Relaxed structures from a DFT study of the etch step (*Si)3SiF + NH3(g) → (*Si)3Si(NH2) + HF(g) (NH3 replacing F) on Si(111), with one F on each top Si atom

They can include metastable forms, forms that only their symmetry keeps from distorting, and reference structures, such as a clean host or a free molecule. Many lattices were held, and may come from another functional. Learned potentials proposed many of the starting structures, and made any amorphous part.

A slab (9 F, 12 H, 1 N and 54 Si atoms), relaxed in r2SCAN+rVV10 with the first 27 atoms held:
76
Lattice="11.531 0 0 -5.7655 9.9861 0 0 0 25" pbc="T T F"
H 1.922 1.11 6
H 5.765 1.11 6
H 9.609 1.11 6
H 0 4.438 6
H 3.844 4.438 6
H 7.687 4.438 6
H -1.922 7.767 6
H 1.922 7.767 6
H 5.766 7.767 6
Si 1.922 1.11 7.495
Si 5.765 1.11 7.495
Si 9.609 1.11 7.495
Si 0 4.438 7.495
Si 3.844 4.438 7.495
Si 7.687 4.438 7.495
Si -1.922 7.767 7.495
Si 1.922 7.767 7.495
Si 5.766 7.767 7.495
Si 0 0 8.28
Si 3.844 0 8.28
Si 7.687 0 8.28
Si -1.922 3.329 8.28
Si 1.922 3.329 8.28
Si 5.766 3.329 8.28
Si -3.844 6.657 8.28
Si 0 6.657 8.28
Si 3.844 6.657 8.28
Si 3.844 0.004 10.636
Si 7.684 0.009 10.628
Si 1.923 3.323 10.618
Si 5.758 3.333 10.633
Si 9.6 3.328 10.628
Si 0.012 6.651 10.624
Si 3.849 6.66 10.618
Si 7.685 6.655 10.636
Si -5.761 9.984 10.625
Si -0.004 2.218 11.396
Si 3.837 2.226 11.429
Si 7.679 2.224 11.431
Si -1.913 5.549 11.405
Si 1.942 5.536 11.391
Si 5.756 5.549 11.429
Si -3.843 8.876 11.427
Si 0.003 8.869 11.403
Si 3.843 8.88 11.396
Si -0.015 2.22 13.746
Si 2.06 5.47 13.722
Si 3.837 8.891 13.746
Si 3.826 2.23 13.788
Si 7.656 2.238 13.795
Si -1.899 5.543 13.757
Si 5.748 5.559 13.788
Si -3.841 8.876 13.792
Si 0.015 8.861 13.754
Si 0.067 4.46 14.437
Si 1.936 7.702 14.435
Si 1.908 1.118 14.511
Si 5.743 1.084 14.529
Si 9.588 1.123 14.513
Si 7.698 4.471 14.53
Si -1.905 7.758 14.516
Si 5.752 7.775 14.511
Si 3.99 4.356 14.826
F 5.081 3.716 15.948
F 5.753 0.976 16.134
F 9.622 1.104 16.123
F 1.897 1.188 16.127
F 0.167 4.451 16.072
F 7.795 4.516 16.135
F 1.992 7.623 16.07
F 5.686 7.749 16.127
F -1.889 7.751 16.127
N 3.064 4.905 16.505
H 2.125 4.504 16.584
H 2.927 5.919 16.57
H 3.62 4.598 17.301

A slab (9 F, 12 H, 1 N and 54 Si atoms), relaxed in r2SCAN+rVV10 with the first 27 atoms held:
76
Lattice="11.531 0 0 -5.7655 9.9861 0 0 0 25" pbc="T T F"
H 1.922 1.11 6
H 5.765 1.11 6
H 9.609 1.11 6
H 0 4.438 6
H 3.844 4.438 6
H 7.687 4.438 6
H -1.922 7.767 6
H 1.922 7.767 6
H 5.766 7.767 6
Si 1.922 1.11 7.495
Si 5.765 1.11 7.495
Si 9.609 1.11 7.495
Si 0 4.438 7.495
Si 3.844 4.438 7.495
Si 7.687 4.438 7.495
Si -1.922 7.767 7.495
Si 1.922 7.767 7.495
Si 5.766 7.767 7.495
Si 0 0 8.28
Si 3.844 0 8.28
Si 7.687 0 8.28
Si -1.922 3.329 8.28
Si 1.922 3.329 8.28
Si 5.766 3.329 8.28
Si -3.844 6.657 8.28
Si 0 6.657 8.28
Si 3.844 6.657 8.28
Si 0.002 0 10.627
Si 7.672 0 10.628
Si 1.932 3.317 10.626
Si 5.77 3.315 10.63
Si 9.59 3.324 10.636
Si -3.836 6.663 10.632
Si -0.007 6.669 10.617
Si 3.85 6.667 10.62
Si -1.916 9.971 10.629
Si -0.004 2.223 11.395
Si 3.854 2.2 11.418
Si -1.913 5.547 11.414
Si 5.769 5.542 11.388
Si 1.919 5.551 11.354
Si -3.847 8.881 11.435
Si 0.001 8.874 11.438
Si 3.839 8.888 11.402
Si 7.677 2.206 11.459
Si -0.01 2.236 13.745
Si 5.782 5.547 13.738
Si 1.885 5.625 13.686
Si 3.862 2.189 13.775
Si 7.669 2.227 13.831
Si -1.908 5.61 13.769
Si -3.843 8.882 13.804
Si 3.828 8.898 13.755
Si -0.006 9.075 13.779
Si 3.791 4.465 14.355
Si 1.908 1.141 14.505
Si 9.613 1.13 14.522
Si 0.015 4.463 14.476
Si 7.725 4.467 14.524
Si -1.856 7.837 14.513
Si 1.861 7.835 14.472
Si 5.738 7.763 14.499
Si 5.768 1.322 14.905
F 5.675 2.658 15.988
F 9.662 1.107 16.133
F 1.928 1.235 16.122
F 0.167 4.45 16.092
F 7.734 4.578 16.132
F 1.953 7.682 16.084
F 5.658 7.654 16.115
F -1.878 7.792 16.123
F 5.828 0.343 16.208
N 3.756 4.519 16.262
H 4.492 3.868 16.584
H 2.857 4.213 16.641
H 3.945 5.453 16.632

A slab (9 F, 12 H, 1 N and 54 Si atoms), relaxed in r2SCAN+rVV10 with the first 27 atoms held:
76
Lattice="11.531 0 0 -5.7655 9.9861 0 0 0 25" pbc="T T F"
H 1.922 1.11 6
H 5.765 1.11 6
H 9.609 1.11 6
H 0 4.438 6
H 3.844 4.438 6
H 7.687 4.438 6
H -1.922 7.767 6
H 1.922 7.767 6
H 5.766 7.767 6
Si 1.922 1.11 7.495
Si 5.765 1.11 7.495
Si 9.609 1.11 7.495
Si 0 4.438 7.495
Si 3.844 4.438 7.495
Si 7.687 4.438 7.495
Si -1.922 7.767 7.495
Si 1.922 7.767 7.495
Si 5.766 7.767 7.495
Si 0 0 8.28
Si 3.844 0 8.28
Si 7.687 0 8.28
Si -1.922 3.329 8.28
Si 1.922 3.329 8.28
Si 5.766 3.329 8.28
Si -3.844 6.657 8.28
Si 0 6.657 8.28
Si 3.844 6.657 8.28
Si 0.002 -0.001 10.627
Si 3.841 0.002 10.63
Si 7.688 0.015 10.632
Si 1.929 3.319 10.626
Si 5.773 3.325 10.639
Si 9.596 3.321 10.632
Si 0.003 6.656 10.604
Si 3.856 6.657 10.626
Si 7.685 6.659 10.63
Si -0.003 2.22 11.403
Si 3.852 2.217 11.433
Si -1.913 5.549 11.38
Si 1.923 5.548 11.366
Si 5.771 5.542 11.434
Si -3.845 8.878 11.426
Si 0.004 8.869 11.378
Si 3.842 8.879 11.403
Si 7.683 2.222 11.481
Si -1.934 5.553 13.715
Si 1.899 5.561 13.698
Si -0.01 8.883 13.713
Si -0.011 2.223 13.754
Si 3.852 2.23 13.797
Si 5.758 5.536 13.798
Si -3.848 8.879 13.79
Si 3.836 8.885 13.755
Si 7.665 2.231 13.872
Si 1.915 1.127 14.518
Si 9.611 1.11 14.539
Si -0.009 4.453 14.476
Si 3.788 4.469 14.518
Si -1.91 7.761 14.5
Si 1.905 7.768 14.476
Si 5.748 7.765 14.518
Si 5.746 1.07 14.585
Si 7.709 4.474 14.585
F 5.675 0.693 16.142
F 9.676 1.074 16.144
F 1.915 1.186 16.131
F 0.062 4.461 16.087
F 7.994 4.724 16.142
F -1.883 7.747 16.105
F 1.932 7.703 16.087
F 5.701 7.736 16.131
F 5.92 3.233 16.296
N 3.775 4.471 16.3
H 5.058 3.73 16.475
H 3.001 3.965 16.724
H 3.816 5.392 16.73

A slab (9 F, 12 H, 1 N and 54 Si atoms), relaxed in r2SCAN+rVV10 with the first 27 atoms held:
76
Lattice="11.531 0 0 -5.7655 9.9861 0 0 0 25" pbc="T T F"
H 1.922 1.11 6
H 5.765 1.11 6
H 9.609 1.11 6
H 0 4.438 6
H 3.844 4.438 6
H 7.687 4.438 6
H -1.922 7.767 6
H 1.922 7.767 6
H 5.766 7.767 6
Si 1.922 1.11 7.495
Si 5.765 1.11 7.495
Si 9.609 1.11 7.495
Si 0 4.438 7.495
Si 3.844 4.438 7.495
Si 7.687 4.438 7.495
Si -1.922 7.767 7.495
Si 1.922 7.767 7.495
Si 5.766 7.767 7.495
Si 0 0 8.28
Si 3.844 0 8.28
Si 7.687 0 8.28
Si -1.922 3.329 8.28
Si 1.922 3.329 8.28
Si 5.766 3.329 8.28
Si -3.844 6.657 8.28
Si 0 6.657 8.28
Si 3.844 6.657 8.28
Si 0.001 0 10.627
Si 3.841 0.008 10.629
Si 7.691 0.009 10.63
Si 1.929 3.321 10.629
Si 5.766 3.328 10.64
Si 9.604 3.321 10.63
Si 0.001 6.656 10.603
Si 3.854 6.656 10.629
Si 7.679 6.655 10.629
Si 0.001 2.218 11.413
Si 3.85 2.221 11.45
Si -1.916 5.55 11.373
Si 1.919 5.549 11.373
Si 5.767 5.542 11.449
Si -3.843 8.876 11.412
Si 0.001 8.87 11.373
Si 3.845 8.876 11.414
Si 7.684 2.221 11.452
Si -1.913 5.551 13.707
Si 1.915 5.551 13.706
Si 0.001 8.867 13.706
Si 0 2.219 13.769
Si 3.857 2.225 13.825
Si 7.676 2.226 13.828
Si 5.767 5.534 13.824
Si -3.842 8.875 13.768
Si 3.843 8.876 13.77
Si 1.921 1.108 14.531
Si 5.766 1.062 14.545
Si 9.612 1.108 14.533
Si 0.002 4.45 14.489
Si 3.806 4.461 14.544
Si 7.729 4.462 14.546
Si -1.909 7.76 14.489
Si 1.912 7.759 14.488
Si 5.767 7.769 14.532
F 5.765 0.75 16.127
F 1.912 1.1 16.141
F 9.623 1.103 16.143
F 0.004 4.473 16.096
F 3.543 4.614 16.127
F 7.998 4.621 16.128
F -1.891 7.749 16.096
F 1.892 7.745 16.095
F 5.77 7.778 16.142
N 5.776 3.324 16.784
H 4.961 2.857 17.167
H 6.588 2.853 17.17
H 5.778 4.264 17.168

A slab (9 F, 12 H, 1 N and 54 Si atoms), relaxed in r2SCAN+rVV10 with the first 27 atoms held:
76
Lattice="11.531 0 0 -5.7655 9.9861 0 0 0 25" pbc="T T F"
H 1.922 1.11 6
H 5.765 1.11 6
H 9.609 1.11 6
H 0 4.438 6
H 3.844 4.438 6
H 7.687 4.438 6
H -1.922 7.767 6
H 1.922 7.767 6
H 5.766 7.767 6
Si 1.922 1.11 7.495
Si 5.765 1.11 7.495
Si 9.609 1.11 7.495
Si 0 4.438 7.495
Si 3.844 4.438 7.495
Si 7.687 4.438 7.495
Si -1.922 7.767 7.495
Si 1.922 7.767 7.495
Si 5.766 7.767 7.495
Si 0 0 8.28
Si 3.844 0 8.28
Si 7.687 0 8.28
Si -1.922 3.329 8.28
Si 1.922 3.329 8.28
Si 5.766 3.329 8.28
Si -3.844 6.657 8.28
Si 0 6.657 8.28
Si 3.844 6.657 8.28
Si 0.001 0.001 10.623
Si -1.92 3.327 10.623
Si 1.921 3.327 10.623
Si 5.766 3.362 10.641
Si 3.874 6.64 10.64
Si 7.659 6.641 10.641
Si 0.001 6.661 10.619
Si -1.916 9.984 10.619
Si 1.919 9.984 10.619
Si 0.001 2.218 11.413
Si 3.851 2.218 11.386
Si 7.682 2.218 11.388
Si -1.923 5.552 11.386
Si 1.927 5.552 11.387
Si -3.838 8.872 11.385
Si 0.002 8.875 11.415
Si 3.842 8.871 11.385
Si 5.768 5.547 11.57
Si 3.846 2.21 13.728
Si 7.688 2.209 13.73
Si -1.914 5.549 13.729
Si 1.916 5.55 13.73
Si -3.834 8.878 13.727
Si 3.839 8.878 13.727
Si 0.002 2.216 13.769
Si 0.002 8.874 13.776
Si 5.766 5.547 14.042
Si 1.932 1.102 14.504
Si 5.767 1.116 14.504
Si 9.604 1.101 14.503
Si 0.002 4.443 14.504
Si -1.927 7.759 14.504
Si 1.933 7.761 14.505
Si 5.769 7.843 14.55
Si 3.779 4.397 14.552
Si 7.755 4.398 14.551
F 1.953 1.092 16.11
F 9.584 1.085 16.11
F 5.767 1.155 16.113
F 3.47 4.214 16.127
F 8.059 4.223 16.128
F 0.004 4.469 16.11
F -1.959 7.74 16.113
F 1.967 7.745 16.114
F 5.772 8.204 16.124
N 5.76 5.553 17.035
H 4.932 5.101 17.407
H 6.567 5.061 17.402
H 5.786 6.497 17.403

A slab (8 F, 11 H, 1 N and 54 Si atoms), relaxed in r2SCAN+rVV10 with the first 27 atoms held:
74
Lattice="11.531 0 0 -5.7655 9.9861 0 0 0 25" pbc="T T F"
H 1.922 1.11 6
H 5.765 1.11 6
H 9.609 1.11 6
H 0 4.438 6
H 3.844 4.438 6
H 7.687 4.438 6
H -1.922 7.767 6
H 1.922 7.767 6
H 5.766 7.767 6
Si 1.922 1.11 7.495
Si 5.765 1.11 7.495
Si 9.609 1.11 7.495
Si 0 4.438 7.495
Si 3.844 4.438 7.495
Si 7.687 4.438 7.495
Si -1.922 7.767 7.495
Si 1.922 7.767 7.495
Si 5.766 7.767 7.495
Si 0 0 8.28
Si 3.844 0 8.28
Si 7.687 0 8.28
Si -1.922 3.329 8.28
Si 1.922 3.329 8.28
Si 5.766 3.329 8.28
Si -3.844 6.657 8.28
Si 0 6.657 8.28
Si 3.844 6.657 8.28
Si 0.002 -0.001 10.627
Si 3.844 0 10.63
Si 7.688 0 10.629
Si -1.922 3.329 10.628
Si 1.924 3.331 10.625
Si 5.767 3.327 10.626
Si -3.842 6.657 10.63
Si 0.003 6.656 10.626
Si 3.843 6.656 10.625
Si 0.003 2.219 11.406
Si 3.845 2.22 11.409
Si 7.689 2.219 11.418
Si -1.918 5.548 11.413
Si 1.924 5.548 11.412
Si 5.766 5.547 11.407
Si -3.843 8.876 11.42
Si 0.002 8.874 11.413
Si 3.846 8.876 11.409
Si 0.004 2.22 13.76
Si 3.854 2.232 13.759
Si 7.69 2.22 13.777
Si -1.911 5.544 13.769
Si 1.96 5.529 13.762
Si 5.764 5.536 13.756
Si -3.84 8.877 13.781
Si 0.01 8.874 13.769
Si 3.846 8.874 13.764
Si 1.934 1.121 14.511
Si 5.765 1.108 14.525
Si 9.616 1.107 14.521
Si 0.024 4.442 14.51
Si 7.693 4.444 14.523
Si 1.93 7.748 14.513
Si -1.912 7.765 14.523
Si 5.766 7.753 14.511
Si 3.878 4.425 14.596
F 5.754 1.094 16.132
F 9.627 1.104 16.129
F 1.948 1.166 16.123
F 0.041 4.431 16.121
F 7.695 4.462 16.131
F 1.943 7.739 16.123
F 5.737 7.712 16.123
F -1.912 7.765 16.131
N 4.021 4.351 16.298
H 4.336 5.145 16.838
H 3.455 3.725 16.854

A slab (8 F, 11 H, 1 N and 54 Si atoms), relaxed in r2SCAN+rVV10 with the first 27 atoms held:
74
Lattice="11.531 0 0 -5.7655 9.9861 0 0 0 25" pbc="T T F"
H 1.922 1.11 6
H 5.765 1.11 6
H 9.609 1.11 6
H 0 4.438 6
H 3.844 4.438 6
H 7.687 4.438 6
H -1.922 7.767 6
H 1.922 7.767 6
H 5.766 7.767 6
Si 1.922 1.11 7.495
Si 5.765 1.11 7.495
Si 9.609 1.11 7.495
Si 0 4.438 7.495
Si 3.844 4.438 7.495
Si 7.687 4.438 7.495
Si -1.922 7.767 7.495
Si 1.922 7.767 7.495
Si 5.766 7.767 7.495
Si 0 0 8.28
Si 3.844 0 8.28
Si 7.687 0 8.28
Si -1.922 3.329 8.28
Si 1.922 3.329 8.28
Si 5.766 3.329 8.28
Si -3.844 6.657 8.28
Si 0 6.657 8.28
Si 3.844 6.657 8.28
Si 3.844 -0.001 10.629
Si 7.688 0.001 10.629
Si -1.922 3.328 10.628
Si 1.924 3.33 10.625
Si 5.768 3.328 10.626
Si -3.843 6.657 10.629
Si 0.005 6.655 10.625
Si 3.844 6.656 10.625
Si -5.763 9.985 10.627
Si 0.002 2.218 11.408
Si 3.845 2.219 11.407
Si 7.688 2.219 11.419
Si -1.917 5.548 11.411
Si 1.925 5.546 11.413
Si 5.766 5.546 11.408
Si -3.843 8.876 11.42
Si 0.002 8.873 11.41
Si 3.846 8.875 11.408
Si 0.002 2.219 13.762
Si 3.853 2.229 13.757
Si 7.689 2.219 13.779
Si -1.912 5.544 13.766
Si 1.958 5.526 13.763
Si 5.762 5.534 13.758
Si -3.842 8.876 13.781
Si 0.008 8.87 13.765
Si 3.845 8.873 13.762
Si 1.934 1.12 14.511
Si 5.763 1.103 14.521
Si 9.615 1.105 14.522
Si 0.021 4.441 14.511
Si 7.692 4.443 14.523
Si 1.928 7.747 14.511
Si -1.914 7.763 14.523
Si 5.764 7.751 14.512
Si 3.875 4.42 14.598
F 5.751 1.087 16.129
F 9.625 1.1 16.129
F 1.952 1.167 16.123
F 0.034 4.431 16.121
F 7.701 4.463 16.131
F 1.942 7.74 16.121
F 5.734 7.712 16.124
F -1.912 7.763 16.13
N 4.019 4.332 16.299
H 3.483 3.673 16.846
H 4.304 5.129 16.852
